Relaxed structures from a DFT study of Au on Si's site in Si (Fd-3m)

They can include metastable forms and reference structures, such as a clean host or a free molecule. Learned potentials proposed many of the starting structures, and made any amorphous part.

A periodic cell (AuSi215, charge -1), relaxed in HSE06:
216
Lattice="16.3327 0 0 0 0 16.3327 0 -16.3327 0" pbc="T T T"
Si 0.677 -15.65 0.677
Si 6.123 -15.661 0.679
Si 11.576 -15.631 0.672
Si 3.407 -12.933 0.682
Si 8.792 -12.937 0.736
Si 14.299 -12.93 0.696
Si 0.736 -10.202 0.736
Si 6.12 -10.206 0.683
Si 11.561 -10.209 0.696
Si 3.405 -7.478 0.679
Si 8.85 -7.489 0.677
Si 14.284 -7.507 0.673
Si 0.672 -4.768 0.672
Si 6.13 -4.759 0.678
Si 11.572 -4.778 0.664
Si 3.398 -2.047 0.678
Si 8.856 -2.038 0.671
Si 14.288 -2.028 0.664
Si 4.765 -14.297 2.041
Si 10.203 -14.293 2.047
Si 12.93 -11.569 2.05
Si 4.762 -8.842 2.041
Si 15.657 -8.846 2.047
Si 2.038 -6.12 2.038
Si 7.49 -6.123 2.037
Si 12.935 -6.129 2.035
Si 4.764 -3.403 2.041
Si 10.213 -3.41 2.027
Si 15.647 -3.396 2.027
Si 2.038 -0.683 2.037
Si 7.489 -0.686 2.038
Si 12.925 -0.677 2.034
Si 15.65 -14.298 2.051
Si 2.073 -11.575 2.073
Si 7.454 -11.564 2.073
Si 10.21 -8.84 2.051
Si 3.4 -15.655 3.4
Si 8.848 -15.661 3.405
Si 14.291 -15.663 3.406
Si 0.683 -12.933 3.407
Si 6.111 -12.935 3.416
Si 11.569 -12.933 3.406
Si 3.416 -10.204 3.416
Si 8.845 -10.205 3.407
Si 14.292 -10.205 3.406
Si 0.679 -7.478 3.405
Si 6.128 -7.483 3.4
Si 11.569 -7.475 3.407
Si 3.402 -4.764 3.402
Si 8.849 -4.759 3.398
Si 14.29 -4.758 3.394
Si 0.679 -2.047 3.398
Si 6.125 -2.042 3.402
Si 11.571 -2.048 3.394
Si 2.041 -14.297 4.765
Si 7.486 -14.297 4.762
Si 12.93 -14.298 4.763
Si 4.764 -11.569 4.764
Si 10.207 -11.569 4.764
Si 15.653 -11.569 4.764
Si 2.041 -8.842 4.762
Si 7.486 -8.842 4.765
Si 12.93 -8.84 4.764
Si 4.764 -6.126 4.764
Si 10.209 -6.113 4.766
Si 15.651 -6.113 4.761
Si 2.041 -3.403 4.764
Si 7.487 -3.403 4.764
Si 12.93 -3.403 4.764
Si 4.764 -0.68 4.764
Si 10.209 -0.693 4.761
Si 15.651 -0.693 4.766
Si 0.679 -15.661 6.122
Si 6.128 -15.655 6.127
Si 11.569 -15.664 6.12
Si 3.416 -12.935 6.111
Si 8.845 -12.933 6.12
Si 14.292 -12.934 6.121
Si 0.683 -10.206 6.12
Si 6.111 -10.204 6.111
Si 11.569 -10.205 6.121
Si 3.4 -7.483 6.127
Si 8.849 -7.478 6.123
Si 14.291 -7.475 6.12
Si 0.679 -4.759 6.129
Si 6.125 -4.764 6.125
Si 11.571 -4.758 6.134
Si 3.402 -2.042 6.125
Si 8.849 -2.047 6.129
Si 14.29 -2.048 6.133
Si 4.762 -14.297 7.486
Si 10.21 -14.299 7.476
Si 15.657 -14.293 7.48
Si 2.073 -11.564 7.454
Si 7.454 -11.575 7.454
Si 12.93 -11.57 7.477
Si 4.765 -8.842 7.486
Si 10.203 -8.846 7.48
Si 15.65 -8.84 7.476
Si 2.038 -6.124 7.49
Si 7.489 -6.121 7.489
Si 12.925 -6.13 7.493
Si 4.764 -3.403 7.486
Si 10.213 -3.396 7.5
Si 15.647 -3.41 7.5
Si 2.038 -0.686 7.489
Si 7.49 -0.683 7.49
Si 12.935 -0.677 7.492
Si 3.405 -15.661 8.848
Si 8.85 -15.65 8.85
Si 0.736 -12.937 8.791
Si 6.12 -12.933 8.845
Si 11.561 -12.93 8.831
Si 3.407 -10.206 8.845
Si 8.792 -10.202 8.791
Si 14.299 -10.209 8.831
Si 0.677 -7.489 8.85
Si 6.123 -7.478 8.848
Si 3.398 -4.759 8.849
Si 6.13 -2.047 8.849
Si 14.284 -15.632 8.854
Si 11.576 -7.508 8.855
Si 8.856 -4.768 8.856
Si 14.288 -4.778 8.863
Si 0.672 -2.038 8.856
Si 11.572 -2.028 8.863
Si 10.117 -11.583 10.117
Si 15.743 -11.556 10.117
Si 2.048 -14.293 10.203
Si 7.476 -14.299 10.209
Si 12.962 -14.222 10.221
Si 4.764 -11.569 10.207
Si 12.898 -8.918 10.222
Si 2.051 -8.84 10.21
Si 7.48 -8.846 10.203
Si 15.631 -6.163 10.229
Si 4.767 -6.113 10.209
Si 10.213 -6.142 10.213
Si 2.027 -3.41 10.213
Si 7.5 -3.396 10.213
Si 12.93 -3.403 10.218
Si 4.761 -0.693 10.209
Si 15.647 -0.664 10.213
Si 10.229 -0.644 10.229
Si 14.378 -12.802 11.481
Si 11.482 -10.338 11.483
Si 6.121 -15.664 11.569
Si 0.673 -15.631 11.576
Si 11.586 -15.583 11.586
Si 3.406 -12.933 11.568
Si 8.831 -12.93 11.561
Si 0.696 -10.209 11.561
Si 6.121 -10.205 11.568
Si 14.274 -7.556 11.586
Si 3.407 -7.475 11.569
Si 8.855 -7.508 11.576
Si 0.664 -4.778 11.572
Si 6.134 -4.758 11.57
Si 11.575 -4.779 11.575
Si 3.394 -2.048 11.57
Si 8.863 -2.028 11.572
Si 14.285 -2.028 11.575
Si 4.764 -14.298 12.93
Si 15.638 -14.221 12.898
Si 2.05 -11.569 12.93
Si 7.477 -11.569 12.93
Au 12.931 -11.57 12.93
Si 10.222 -8.918 12.898
Si 4.764 -8.84 12.93
Si 12.93 -6.159 12.93
Si 2.035 -6.129 12.935
Si 7.493 -6.13 12.925
Si 4.764 -3.403 12.93
Si 10.218 -3.403 12.93
Si 15.642 -3.403 12.93
Si 2.035 -0.677 12.925
Si 7.493 -0.677 12.934
Si 12.93 -0.648 12.93
Si 10.221 -14.222 12.961
Si 15.639 -8.917 12.962
Si 3.407 -15.663 14.291
Si 8.855 -15.632 14.284
Si 14.274 -15.582 14.273
Si 0.696 -12.93 14.299
Si 6.121 -12.933 14.291
Si 3.406 -10.205 14.291
Si 8.831 -10.209 14.299
Si 11.586 -7.556 14.274
Si 0.673 -7.507 14.284
Si 6.121 -7.475 14.291
Si 3.394 -4.758 14.289
Si 8.863 -4.778 14.288
Si 14.285 -4.778 14.285
Si 0.664 -2.028 14.288
Si 6.134 -2.048 14.289
Si 11.575 -2.028 14.285
Si 11.481 -12.801 14.377
Si 14.377 -10.337 14.378
Si 12.898 -14.221 15.638
Si 12.962 -8.917 15.639
Si 10.229 -6.162 15.631
Si 15.647 -6.142 15.647
Si 2.027 -3.396 15.647
Si 7.5 -3.41 15.647
Si 12.93 -3.403 15.642
Si 10.213 -0.664 15.647
Si 15.631 -0.643 15.631
Si 2.051 -14.298 15.65
Si 7.48 -14.293 15.657
Si 4.764 -11.569 15.653
Si 10.117 -11.555 15.743
Si 15.743 -11.582 15.743
Si 2.048 -8.846 15.657
Si 7.476 -8.84 15.65
Si 4.761 -6.113 15.651
Si 4.767 -0.693 15.651
